Relaxed structures from a DFT study of an O vacancy near the interface of amorphous HfO2 on amorphous InGa3Zn2O8

They can include metastable forms and reference structures, such as a clean host or a free molecule. Learned potentials proposed many of the starting structures, and made any amorphous part.

A reaction's end (Ga30HHf40In10O159Zn20, charge +1), relaxed in HSE06:
260
Lattice="11 0 0 0 11 0 0 0 25.96" pbc="T T T"
O 8.19 1.308 0.003
Ga 0.848 4.804 0.018
O 6.2 8.392 0.007
O 0.609 1.315 0.391
Ga 1.813 9.425 0.556
O 4.544 5.536 0.685
O 4.31 10.885 0.698
O 10.572 5.874 0.85
O 0.351 8.308 0.908
O 3.337 8.365 0.885
Zn 4.821 1.799 1.024
In 9.738 2.445 1.125
O 7.861 9.762 1.305
Zn 7.36 0.678 1.705
O 7.258 5.896 1.734
Zn 7.076 7.935 1.758
In 9.888 9.81 1.862
In 2.917 5.857 1.974
Ga 4.439 9.557 2.035
O 1.152 10.431 2.019
Ga 1.442 1.35 2.095
Zn 5.743 4.598 2.097
O 6.107 2.663 2.203
O 3.225 1.865 2.279
Ga 0.163 6.954 2.315
O 0.58 3.002 2.373
O 9.346 0.839 2.469
O 9.304 7.646 2.499
O 8.77 3.668 2.559
Ga 8.8 5.499 2.794
O 5.362 8.105 2.803
O 5.899 0.011 2.966
O 1.284 7.963 3.424
O 4.267 4.886 3.467
O 10.598 5.626 3.505
Zn 7.433 2.774 3.646
Zn 3.199 3.216 3.626
O 3.419 9.974 3.553
Zn 4.19 0.742 3.76
Ga 1.519 9.843 3.834
Ga 0.361 4.023 3.885
H 1.943 7.463 3.966
O 10.202 9.757 4.042
O 1.2 0.79 4.14
O 8.162 6.102 4.449
In 10.078 0.871 4.513
Ga 6.801 10.631 4.496
Ga 5.338 7.928 4.619
In 9.022 8.046 4.584
O 1.997 4.322 4.705
O 7.067 8.871 4.807
O 8.006 1.025 4.944
O 3.212 7.074 4.868
O 10.349 2.978 5.031
O 6.544 3.59 5.116
O 3.667 1.962 5.17
Ga 3.563 5.312 5.238
Ga 7.086 5.227 5.603
O 5.651 6.41 5.627
O 1.631 9.483 5.694
O 5.826 0.29 5.926
In 1.88 1.215 6.1
Zn 5.007 2.936 6.202
Ga 2.745 8.172 6.254
O 4.571 8.731 6.345
O 9.777 7.922 6.488
O 10.784 0.388 6.598
Ga 7.415 1.161 6.761
Ga 10.463 3.438 6.799
Zn 10.985 9.389 6.753
O 4.057 4.563 6.867
Ga 4.773 10.411 7.124
O 1.061 2.672 7.337
O 10.498 5.171 7.329
O 7.852 5.26 7.296
O 3.078 0.078 7.444
Zn 5.66 7.272 7.374
O 6.28 2.356 7.574
O 9.06 2.399 7.552
Ga 9.101 6.642 7.632
O 2.027 7.473 7.765
O 8.292 10.816 7.753
Ga 9.865 0.736 8.203
O 7.395 7.71 8.157
Zn 0.896 5.936 8.314
O 5.809 10.453 8.599
In 7.661 3.652 8.687
O 0.445 9.827 8.692
Ga 4.187 4.698 8.805
Ga 7.451 9.453 8.834
O 4.547 6.694 8.866
Ga 2.223 10.373 8.945
Zn 1.772 2.69 9.052
Zn 5.456 1.572 9.2
O 3.764 2.895 9.162
O 10.19 6.927 9.225
Ga 2.86 7.414 9.484
O 5.985 4.66 9.59
O 2.377 5.486 9.608
O 3.481 9.203 9.592
O 1.95 0.811 10.003
O 9.888 1.031 10.029
Ga 10.726 8.716 10.022
O 7.17 2.086 10.081
O 8.939 9.354 10.097
In 6.29 6.668 10.192
O 8.847 4.188 10.438
O 6.416 8.849 10.454
O 1.349 7.848 10.617
Ga 9.54 5.887 10.687
Ga 4.874 9.907 10.705
O 4.832 0.723 10.786
O 1.094 3.183 10.768
Ga 8.29 0.965 11.009
Zn 0.463 0.462 11.136
O 8.125 6.888 11.132
In 3.319 2.009 11.23
Ga 1.83 4.824 11.423
Zn 7.247 3.504 11.572
O 3.52 4.028 11.699
O 10.955 5.349 11.7
Ga 7.941 8.832 11.652
O 0.067 9.605 11.838
O 5.058 6.686 11.867
In 10.277 3.157 12.042
O 7.675 10.704 12.186
O 4.536 9.39 12.406
O 8.361 2.117 12.495
Ga 4.719 5.065 12.529
Ga 1.127 8.04 12.499
O 10.986 1.297 12.824
O 2.094 6.32 12.821
O 2.815 0.954 12.934
O 6.214 4.125 12.98
Zn 5.697 8.06 13.191
O 1.262 3.727 13.345
O 7.6 8.256 13.337
O 10.588 7.421 13.42
Zn 10.375 10.414 13.46
Zn 3.442 10.221 13.637
O 9.693 4.205 13.81
Hf 0.236 5.527 13.878
O 2.108 8.616 14.047
Hf 7.406 0.799 14.082
Hf 1.564 1.949 14.104
O 4.285 5.238 14.371
Zn 8.917 7.489 14.512
O 5.726 2.016 14.704
Hf 3.173 6.921 14.704
O 8.91 10.669 14.716
Hf 5.715 4.004 15.045
O 4.919 7.927 14.962
O 0.511 10.758 15.053
O 8.476 2.12 15.327
O 6.116 10.606 15.26
O 1.653 5.681 15.362
O 3.036 2.443 15.499
O 3.28 10.576 15.535
O 7.308 5.037 15.605
O 10.069 5.932 15.622
O 0.422 2.147 15.772
Hf 9.118 4.077 15.805
Hf 9.936 0.823 16.096
Hf 4.597 0.968 16.104
O 7.952 7.879 16.138
Hf 1.56 9.438 16.154
Hf 6.16 8.843 16.414
O 2.71 7.672 16.59
O 10.992 8.084 16.709
O 5.395 3.927 17.032
O 10.95 4.086 17.048
Hf 0.667 6.174 17.075
Hf 1.826 2.954 17.157
O 5.485 7.165 17.544
O 10.096 10.357 17.49
O 5.943 1.182 17.602
O 8.436 4.247 17.722
Hf 9.127 8.465 17.728
Hf 6.841 5.593 17.797
O 3.491 1.834 17.881
O 9.526 1.808 17.872
O 4.934 9.689 17.905
O 7.48 9.664 17.887
O 2.13 10.058 17.903
O 2.169 4.796 18.002
Hf 3.688 8.051 18.421
O 1.048 1.745 18.578
O 8.239 6.814 18.669
Hf 5.272 2.806 18.787
Hf 10.05 3.62 18.894
O 10.753 5.726 18.912
O 1.658 7.474 18.973
Hf 10.068 0.394 19.238
Hf 6.396 10.902 19.188
Hf 2.671 0.459 19.31
O 6.08 4.724 19.42
O 10.132 8.391 19.531
O 3.835 6.418 19.653
O 6.905 2.061 19.789
Hf 1.78 5.585 19.903
O 4.626 0.9 19.982
O 3.27 9.389 20.074
O 8.353 10.767 20.093
O 0.761 10.751 20.187
O 0.734 3.865 20.321
O 8.865 4.493 20.281
O 9.866 2.049 20.441
O 4.18 3.403 20.411
Hf 9.451 6.476 20.436
Hf 0.961 8.729 20.477
O 6.122 9.704 20.895
O 2.377 1.543 21.137
Hf 4.746 5.287 21.147
Hf 7.59 3.225 21.263
O 0.409 6.758 21.264
O 8.027 7.638 21.31
Hf 0.576 2.241 21.494
O 2.67 5.55 21.726
Hf 8.061 9.59 21.763
Hf 4.366 9.01 21.85
O 10.227 9.385 21.912
Hf 4.228 1.966 21.967
O 6.628 4.872 21.973
O 5.272 7.139 22.014
O 2.296 8.4 22.098
O 6.233 2.102 22.508
O 9.1 5.698 22.504
O 4.251 10.922 22.535
O 8.708 2.74 22.891
O 4.257 3.927 22.861
Hf 7.213 6.636 22.947
Hf 1.667 6.732 23.032
O 0.513 3.389 23.119
O 0.413 0.887 23.215
O 7.123 8.68 23.44
O 8.613 10.741 23.429
Hf 10.617 10.117 23.672
Hf 9.679 4.281 23.781
O 3.198 1.702 24.032
O 0.453 8.225 23.99
O 4.224 8.872 24.023
Hf 7.124 2.144 24.397
O 0.278 5.752 24.362
O 3.083 6.272 24.434
O 5.792 5.933 24.489
Hf 1.282 2.075 24.65
Hf 3.974 10.837 24.562
O 6.108 0.251 24.719
Hf 4.181 4.385 24.747
O 8.464 6.713 24.783
O 8.023 3.943 24.964
O 1.962 10.394 24.991
Hf 7.502 9.829 25.092
Hf 10.25 7.361 25.32
O 9.575 9.374 25.347
O 5.438 2.908 25.378
Hf 4.571 7.42 25.359
O 10.641 3.447 25.488
O 2.323 3.793 25.502
Zn 7.278 5.49 25.806
